Relaxed structures: amorphous Hf64Al18Zr12Si6 oxide

A learned potential made each cell by melting and quenching, and DFT then relaxed it at 0 K.

A cell of the glass, with its volume free (Al6Hf22O65Si2Zr4), relaxed in r2SCAN+rVV10:
99
Lattice="10.4821 0 0 0 10.4821 0 0 0 10.4821" pbc="T T T"
O 8.995 0.31 0.502
O 3.834 8.176 0.564
O 4.692 4.811 0.781
O 1.227 5.352 0.766
O 5.75 10.227 0.775
O 2.281 2.986 0.899
Hf 8.302 6.763 1.107
Si 6.156 4.253 1.286
Hf 7.336 0.966 1.446
Hf 10.392 3.451 1.42
O 6.328 7.372 1.494
O 0.483 1.477 1.62
O 9.944 7.862 1.57
Hf 0.08 9.913 1.551
O 5.997 2.707 1.747
Hf 3.862 9.787 1.791
Hf 2.944 4.755 2.029
O 9.327 5.147 2.057
O 8.655 2.618 2.424
O 1.926 10.074 2.386
O 6.817 5.111 2.469
Hf 2.026 1.776 2.962
O 1.168 3.78 2.972
Hf 0.247 6.449 2.963
O 3.991 0.834 3.082
O 9.079 10.222 3.093
O 3.573 3.231 3.162
O 2.153 6.224 3.234
O 4.598 8.597 3.234
O 6.712 0.844 3.338
O 8.207 7.082 3.312
O 4.452 5.642 3.512
Hf 6.002 6.983 3.567
Hf 5.245 2.264 3.673
Zr 8.212 4.7 4.031
Zr 8.643 1.541 4.192
O 0.311 1.599 4.19
O 0.229 8.005 4.178
Hf 8.786 8.688 4.471
O 6.888 3.074 4.592
O 10.029 5.379 4.565
O 6.84 8.778 4.831
Al 4.172 8.791 4.912
Hf 3.12 6.1 5.142
O 2.413 0.832 5.184
O 6.907 5.742 5.167
O 2.617 8.165 5.304
O 9.045 3.255 5.408
O 4.918 7.275 5.421
Si 0.839 0.998 5.634
O 2.484 4.032 5.638
O 7.726 0.654 5.811
O 4.748 2.312 5.784
O 0.007 10.108 5.787
O 4.787 10.033 5.924
Zr 0.412 4.194 6.09
O 1.323 6.179 6.245
Al 3.764 0.886 6.296
O 9.185 7.912 6.274
Hf 0.817 8.144 6.281
Al 6.539 9.8 6.397
Hf 6.896 2.512 6.618
O 0.674 2.182 6.701
O 4.058 5.59 6.905
Hf 6.018 6.308 6.962
Hf 3.68 3.651 7.214
O 6.737 8.277 7.448
O 6.178 0.845 7.629
O 5.806 4.071 7.591
O 1.794 9.504 7.68
O 3.34 1.499 7.861
O 10.234 4.775 7.874
O 7.807 5.808 7.872
O 8.224 2.944 8.014
Hf 8.632 7.647 8.257
O 0.174 7.702 8.335
O 9.116 9.977 8.397
O 2.178 3.999 8.616
Al 0.355 9.81 8.726
Al 8.721 4.523 8.899
O 4.722 9.363 8.875
O 2.571 6.886 9.006
O 5.434 6.333 9.082
O 0.553 1.106 9.174
Hf 8.963 1.405 9.188
Hf 0.98 5.776 9.239
Hf 2.815 8.769 9.338
Zr 5.187 0.927 9.425
O 4.52 2.959 9.4
Al 5.419 4.555 9.424
Hf 2.243 2.129 9.595
O 9.327 6.019 9.885
O 7.046 1.616 10.021
O 9.63 3.272 10.04
Hf 5.724 8.032 10.13
O 7.753 8.093 10.065
O 1.046 9.292 10.304
O 3.307 0.503 10.419
O 6.998 4.471 10.359

A cell of the glass, with its volume free (Al6Hf22O65Si2Zr4), relaxed in r2SCAN+rVV10:
99
Lattice="10.5623 0 0 0 10.5623 0 0 0 10.5623" pbc="T T T"
Hf 9.818 1.154 0.114
Zr 6.259 5.693 0.247
O 5.855 10.509 0.152
O 5.896 3.624 0.349
Hf 2.875 6.021 0.636
Zr 8.051 9.067 0.623
Hf 6.668 1.75 0.783
O 3.41 4.031 0.836
Hf 4.843 8.817 0.812
O 8.947 4.442 1.118
O 0.599 10.233 1.187
O 8.226 0.431 1.325
O 4.618 6.835 1.443
O 2.304 7.95 1.358
O 1.189 5.571 1.502
O 9.441 8.044 1.503
Hf 0.337 3.88 1.821
O 10.486 1.81 2.036
O 6.566 8.783 2.096
O 4.557 1.693 2.218
Al 3.715 3.223 2.337
O 6.445 5.565 2.332
O 3.884 9.5 2.417
Si 0.542 0.442 2.637
O 7.069 2.595 2.607
Zr 8.062 4.466 2.979
O 2.108 3.374 3.092
Al 2.735 8.344 3.151
Al 3.869 0.414 3.398
O 1.918 0.561 3.435
Hf 9.716 7.975 3.468
O 10.079 10.132 3.541
O 9.939 4.041 3.559
O 4.589 4.019 3.757
Hf 5.142 6.082 3.839
O 8.506 6.394 3.758
O 3.247 6.766 3.825
O 1.122 7.954 3.755
Al 6.525 9.225 3.78
O 5.624 0.142 4.011
Hf 6.03 2.127 4.326
O 8.133 8.968 4.559
O 3.726 1.692 4.738
O 5.566 8.041 4.667
O 3.199 9.545 4.738
O 7.724 3.58 4.908
Hf 2.737 3.565 5.051
O 10.302 1.816 5.226
O 7.499 1.011 5.335
O 0.983 4.648 5.269
Hf 9.277 0.141 5.384
O 6.343 5.71 5.409
Hf 1.545 6.633 5.386
O 10.12 7.344 5.547
Hf 2.082 0.466 5.748
Hf 9.746 3.7 5.686
O 3.352 5.27 5.893
Zr 8.118 7.003 5.89
O 5.775 2.546 6.3
Hf 4.421 8.829 6.252
O 0.45 10.085 6.48
O 2.07 2.337 6.605
O 2.836 7.711 6.583
O 8.65 5.244 6.702
Hf 6.707 4.326 6.881
O 3.341 10.418 7.207
Hf 6.995 1.22 7.349
O 8.725 0.127 7.358
O 1.228 6.132 7.376
O 5.154 7.212 7.368
O 7.72 7.94 7.538
O 8.022 2.927 7.623
O 5.867 9.933 7.553
O 10.405 3.526 7.71
O 4.892 4.401 7.757
Hf 3.497 6.007 7.792
Al 10.156 9.998 8.166
Al 6.22 8.169 8.453
Hf 1.434 2.674 8.583
Si 0.618 6.783 8.695
O 0.357 8.428 8.719
O 2.549 4.349 8.86
Hf 4.378 0.179 8.992
O 0.582 0.706 9.043
O 5.719 1.797 8.964
O 7.26 5.054 9.081
Hf 9.056 4.115 9.216
O 3.195 1.856 9.311
O 4.648 8.663 9.325
O 10.061 5.897 9.382
Hf 4.396 3.487 9.487
O 2.066 6.984 9.565
O 9.159 9.951 9.743
O 4.51 5.736 9.766
O 8.26 2.305 10.134
O 6.766 7.715 10.193
O 0.251 3.048 10.313
Hf 1.521 9.02 10.467
O 3.11 10.067 10.462

A cell of the glass, with its volume free (Al6Hf22O65Si2Zr4), relaxed in r2SCAN+rVV10:
99
Lattice="10.4642 0 0 0 10.4642 0 0 0 10.4642" pbc="T T T"
O 1.429 0.304 0.1
O 8.185 7.432 0.19
O 10.246 9.026 0.215
O 8.98 1.196 0.32
Hf 3.352 6.898 0.61
O 1.517 5.51 0.698
Zr 7.371 5.484 0.737
O 6.29 9.292 0.766
Hf 8.488 9.735 0.908
Hf 4.539 3.094 0.984
O 9.555 5.406 1.139
O 5.68 6.813 1.147
O 3.158 8.933 1.11
Al 4.61 10.013 1.117
Zr 7.587 2.347 1.218
Hf 0.27 1.795 1.259
O 6.264 3.929 1.652
Si 0.49 4.954 1.844
Hf 1.317 9.441 1.87
O 4.672 1.199 1.97
O 0.635 7.53 2.115
O 1.103 3.467 2.243
O 10.024 0.042 2.366
O 7.365 0.718 2.51
O 1.839 1.025 2.525
O 9.234 2.84 2.474
Hf 6.517 7.906 2.642
O 8.364 8.651 2.612
O 3.431 6.653 2.655
O 3.736 3.694 2.787
O 4.856 9.265 2.798
O 7.451 5.973 2.977
O 0.186 5.358 3.41
Hf 5.703 0.546 3.706
Al 3.853 8.172 3.835
O 2.184 8.8 3.785
Zr 2.402 2.293 3.926
Al 9.963 3.702 3.861
Hf 4.183 5.287 4.037
O 5.344 7.083 4.175
Hf 0.873 7.231 4.181
O 6.784 9.347 4.329
Hf 8.792 9.962 4.352
Si 7.365 5.354 4.488
O 4.086 1.374 4.696
O 8.489 4.146 4.738
O 5.966 4.558 4.841
O 10.104 8.604 4.778
O 6.6 1.881 5
O 0.801 3.29 5.005
O 2.617 6.244 4.997
O 4.46 9.082 5.341
O 1.746 0.875 5.426
O 9.395 1.338 5.382
O 3.394 3.815 5.378
O 7.761 6.564 5.519
O 0.203 6.059 5.98
Hf 6.276 8.193 6.148
Hf 5.012 2.618 6.206
Hf 8.131 2.677 6.288
Hf 1.797 4.823 6.307
O 8.053 9.539 6.277
Zr 3.148 10.177 6.343
O 5.23 6.62 6.805
Hf 0.495 1.494 6.922
O 2.149 8.686 7.14
Hf 9.078 6.281 7.222
O 4.432 1.033 7.303
O 8.324 4.472 7.434
O 6.717 2.036 7.503
O 1.477 3.243 7.634
O 9.421 2.385 7.843
O 4.738 3.749 7.776
O 7.628 7.645 7.827
O 10.146 10.311 7.798
O 5.664 9.225 7.88
Al 8.714 9.238 7.877
O 2.595 5.514 8.018
O 2.048 0.599 8.101
Hf 4.718 5.61 8.357
O 9.977 7.893 8.369
Hf 5.958 0.633 8.717
Hf 1.124 9.199 8.739
O 10.215 5.382 8.904
Al 9.33 3.756 8.994
O 7.709 9.878 9.251
Hf 1.927 4.193 9.45
O 6.505 5.833 9.377
O 4.418 7.432 9.451
Hf 6.39 7.956 9.512
Al 2.775 0.964 9.642
O 4.267 0.119 9.889
O 1.729 7.587 9.884
O 0.285 3.137 10.12
O 2.956 2.579 10.199
O 6.014 1.964 10.349
O 8.101 3.796 10.258
O 3.848 4.888 10.375
Hf 10.307 6.975 10.418

A cell of the glass, with its volume free (Al6Hf21O63Si2Zr4), relaxed in r2SCAN+rVV10:
96
Lattice="10.6612 0 0 0 10.6612 0 0 0 10.6612" pbc="T T T"
O 4.14 9.302 0.02
O 7.935 1.652 0.263
Al 7.446 3.584 0.401
Al 10.368 7.842 0.381
O 1.274 4.487 0.834
O 9.045 4.056 0.937
O 1.418 7.798 0.921
O 6.766 9.873 1.024
O 6.981 5.26 1.225
O 9.081 7.014 1.187
O 9.727 9.443 1.302
O 2.978 1.758 1.442
O 5.892 3.095 1.467
Hf 0.075 3.156 1.548
Hf 5.154 5.94 1.523
Hf 6.51 1.116 1.642
Al 4.917 9.211 1.631
O 10.47 1.156 1.839
O 5.887 7.733 1.788
O 3.054 6.242 1.938
Hf 7.997 8.603 2.013
Hf 8.567 5.496 2.488
O 4.957 0.127 2.595
Al 2.077 7.76 2.628
O 3.541 8.738 2.792
Si 2.683 1.925 3.014
O 1.679 3.243 3.12
O 9.893 4.128 3.246
O 7.364 1.96 3.299
O 4.779 5.087 3.305
Hf 10.558 10.577 3.441
O 0.751 8.704 3.473
O 2.104 0.566 3.646
Hf 5.878 3.396 3.605
O 7.951 7.238 3.571
O 8.556 9.794 3.585
Hf 2.757 4.913 3.697
O 3.919 2.58 3.923
O 7.51 4.466 3.851
Al 8.737 3.023 4.127
O 1.792 6.596 4.111
O 9.824 1.615 4.38
Hf 4.08 9.954 4.401
O 5.841 9.177 4.759
Hf 7.722 8.664 5.134
Hf 0.906 8.034 5.48
O 0.34 10.438 5.513
O 5.848 3.218 5.587
O 3.139 4.615 5.62
O 2.654 9.116 5.592
O 9.615 7.992 5.842
O 3.845 0.707 5.888
O 8.55 3.071 5.873
Hf 4.022 2.688 6.338
Hf 9.491 1.268 6.396
O 8.435 10.259 6.385
Hf 1.973 0.137 6.741
O 2.068 2.28 6.857
O 1.164 6.437 6.899
O 4.424 7.28 7.091
O 7.364 8.08 7.108
Hf 7.066 3.439 7.233
O 7.203 5.394 7.249
Hf 3.127 5.819 7.328
O 0.789 8.966 7.493
O 4.421 4.277 7.785
Hf 9.315 8.941 7.795
O 0.215 1.003 7.903
O 8.143 1.859 7.918
O 5.45 2.096 7.853
O 10.297 4.181 8.04
Si 7.435 6.738 8.042
Al 10.645 5.875 8.193
O 5.788 9.989 8.312
O 9.069 6.872 8.372
O 2.951 10.103 8.449
Hf 1.039 2.927 8.602
Hf 4.893 8.33 8.709
O 2.094 4.773 8.838
Zr 6.812 0.802 9.039
O 3.07 7.278 9.207
O 8.483 10.277 9.171
O 6.402 7.095 9.26
Hf 1.683 8.785 9.342
O 2.962 2.246 9.383
O 6.744 3.655 9.454
Zr 4.699 3.356 9.577
O 0.506 6.674 9.713
O 10.321 8.965 9.661
O 0.118 2.267 10.274
O 5.28 1.318 10.447
Zr 10.005 0.345 10.521
Zr 3.281 0.587 10.483
O 1.408 10.455 10.548
O 4.242 5.106 10.581
Hf 2.227 5.905 10.64

A cell of the glass, with its volume free (Al6Hf21O63Si2Zr4), relaxed in r2SCAN+rVV10:
96
Lattice="10.6815 0 0 0 10.6815 0 0 0 10.6815" pbc="T T T"
O 0.648 0.662 0.144
O 5.575 3.137 0.339
O 2.632 3.436 0.432
O 3.212 0.019 0.716
O 7.753 4.379 0.736
Hf 4.123 1.931 0.816
O 8.49 7.248 0.755
Al 3.972 7.331 0.761
O 5.985 0.728 1.012
Hf 7.382 2.324 1.009
O 0.418 8.747 1.142
O 9.162 1.36 1.163
O 5.133 6.116 1.391
O 10.445 5.79 1.463
O 6.34 8.5 1.638
Hf 1.23 4.32 1.689
Hf 10.529 0.03 1.938
O 3.196 8.345 1.933
Hf 9.769 7.598 2.208
Si 3.052 9.913 2.185
Al 6.032 10.094 2.183
O 3.978 2.278 2.7
O 1.978 5.67 2.904
O 9.192 9.48 2.881
O 1.754 10.605 2.896
O 6.85 2.526 2.972
O 1.086 2.902 2.972
O 4.429 10.287 2.967
Hf 6.158 6.755 3.121
O 8.123 6.772 3.365
O 6.825 0.06 3.59
O 10.184 0.978 3.725
Hf 5.055 1.341 4.065
O 10.407 7.024 4.088
O 6.032 5.074 4.211
O 9.117 4.628 4.392
Hf 8.544 0.124 4.531
Hf 1.369 1.597 4.469
Hf 7.5 3.506 4.563
O 5.642 7.936 4.556
Si 9.092 6.229 4.672
Hf 1.683 6.366 4.744
O 3.261 1.439 5.132
O 2.105 8.264 5.077
O 5.556 2.717 5.435
O 3.253 5.367 5.36
O 8.177 1.85 5.578
O 5.243 10.656 5.75
O 0.664 0.155 6.026
O 0.706 2.781 5.994
Hf 4.884 4.626 5.976
O 8.295 6.763 5.956
O 0.24 5.668 6.132
O 7.994 9.703 6.09
Hf 5.894 8.874 6.262
O 7.226 4.275 6.437
Zr 1.833 9.092 6.829
Al 0.014 4.129 7.012
Zr 4.342 1.372 7.083
Al 0.148 1.465 7.155
O 5.352 6.187 7.214
O 3.83 3.387 7.284
O 10.509 8.258 7.33
O 4.164 8.595 7.256
O 2.835 0.099 7.567
Hf 7.44 5.962 7.609
O 2.051 7.069 7.592
Hf 7.538 2.598 7.761
O 9.647 2.855 7.756
O 6.155 1.237 7.875
Al 0.321 6.507 7.892
Hf 8.933 9.335 7.868
O 7.092 8.174 7.958
O 9.778 0.435 8.204
O 9.366 5.448 8.207
O 1.19 4.684 8.256
Hf 3.836 7.036 8.487
O 1.17 1.949 8.649
O 6.708 4.18 8.711
Zr 2.71 3.673 9.005
O 1.687 9.143 9.192
O 3.726 1.76 9.373
O 4.145 5.132 9.377
Zr 2.205 0.338 9.533
O 8.02 2.132 9.704
O 7.306 6.318 9.664
O 10.675 6.898 9.658
O 8.395 9.496 9.801
Hf 10.012 1.929 9.889
O 4.97 7.896 10.027
Hf 7.058 8.217 10.347
Hf 5.936 4.949 10.422
Hf 9.295 5.499 10.448
O 2.611 6.944 10.412
Al 1.162 7.952 10.391
O 10.468 3.745 10.646

A cell of the glass, with its volume free (Al6Hf22O65Si2Zr4), relaxed in r2SCAN+rVV10:
99
Lattice="10.497 0 0 0 10.497 0 0 0 10.497" pbc="T T T"
Al 8.49 6.621 0.239
O 4.395 5.559 0.451
Hf 6.101 1.848 0.594
O 6.649 10.278 0.584
O 9.555 9.684 0.744
Al 2.902 4.567 0.818
Hf 3.61 7.494 0.969
O 8.93 5.076 1.068
O 10.124 7.227 1.147
O 6.578 3.71 1.244
O 1.051 4.541 1.15
O 7.529 7.669 1.294
O 3.785 9.702 1.515
O 2.932 2.93 1.601
O 1.627 0.785 1.811
O 9.837 2.786 1.794
O 1.683 8.491 1.765
O 2.728 6.021 2.082
O 5.318 1.232 2.275
Si 2.337 9.897 2.275
Zr 8.828 8.543 2.43
Hf 8.119 3.884 2.495
Hf 0.764 6.21 2.494
O 4.96 7.716 2.584
Zr 1.156 2.754 2.717
Hf 5.684 9.848 2.654
O 7.634 10.103 3.186
O 6.551 4.862 3.435
O 9.613 6.954 3.546
O 7.778 2.249 3.658
O 10.121 9.765 3.717
O 0.977 4.526 3.905
O 2.406 9.931 3.893
Hf 5.58 6.475 4.081
O 7.161 7.648 4.243
O 0.002 2.008 4.294
O 1.578 7.262 4.255
O 8.838 4.535 4.406
O 3.777 4.673 4.389
Hf 8.832 0.693 4.564
O 2.809 2.063 4.582
O 4.941 9.986 4.554
O 5.332 2.646 4.828
Si 3.866 3.2 5.087
Hf 0.85 9.062 5.102
Al 3.36 0.386 5.176
Hf 7.002 3.531 5.199
Hf 8.531 6.517 5.216
Hf 2.517 5.947 5.325
Hf 10.302 3.592 5.563
O 4.273 6.968 5.628
O 6.732 5.487 5.787
O 7.55 10.205 6.022
O 8.578 2.363 6.099
O 10.057 7.681 6.09
Al 5.778 10.155 6.125
O 10.083 10.333 6.18
O 2.138 10.118 6.337
O 4.543 0.892 6.514
O 1.258 4.794 6.48
O 3.597 3.51 6.729
O 9.29 5.237 6.799
O 0.489 2.35 7.092
O 7.773 7.327 7.111
O 6.549 3.384 7.233
O 2.243 6.933 7.184
O 5.308 8.982 7.379
Hf 8.788 9.083 7.374
Hf 0.268 6.445 7.792
Hf 4.181 7.322 7.762
Hf 0.926 0.41 7.878
Hf 7.274 5.44 7.862
Hf 8.043 2.144 8.14
Hf 4.722 2.251 8.053
Hf 1.835 3.505 8.081
O 5.251 5.788 8.056
O 6.395 0.947 8.248
O 0.268 8.822 8.188
O 2.69 1.576 8.258
O 9.303 0.475 8.52
O 8.586 3.902 8.886
O 0.629 4.852 9.008
O 7.66 9.211 9.087
O 9.522 7.007 9.28
Hf 5.721 9.711 9.314
O 5.674 3.267 9.574
O 0.759 2.29 9.727
O 3.063 3.592 9.699
O 4.591 8.122 9.705
O 7.09 5.885 9.847
O 1.65 10.26 9.76
O 4.536 0.961 9.895
O 2.107 7.228 9.995
Al 8.417 10.481 10.207
O 8.079 1.754 10.324
Zr 0.589 8.495 10.251
Hf 10.007 3.729 10.398
Zr 2.567 1.52 10.473
Al 5.869 4.787 10.472
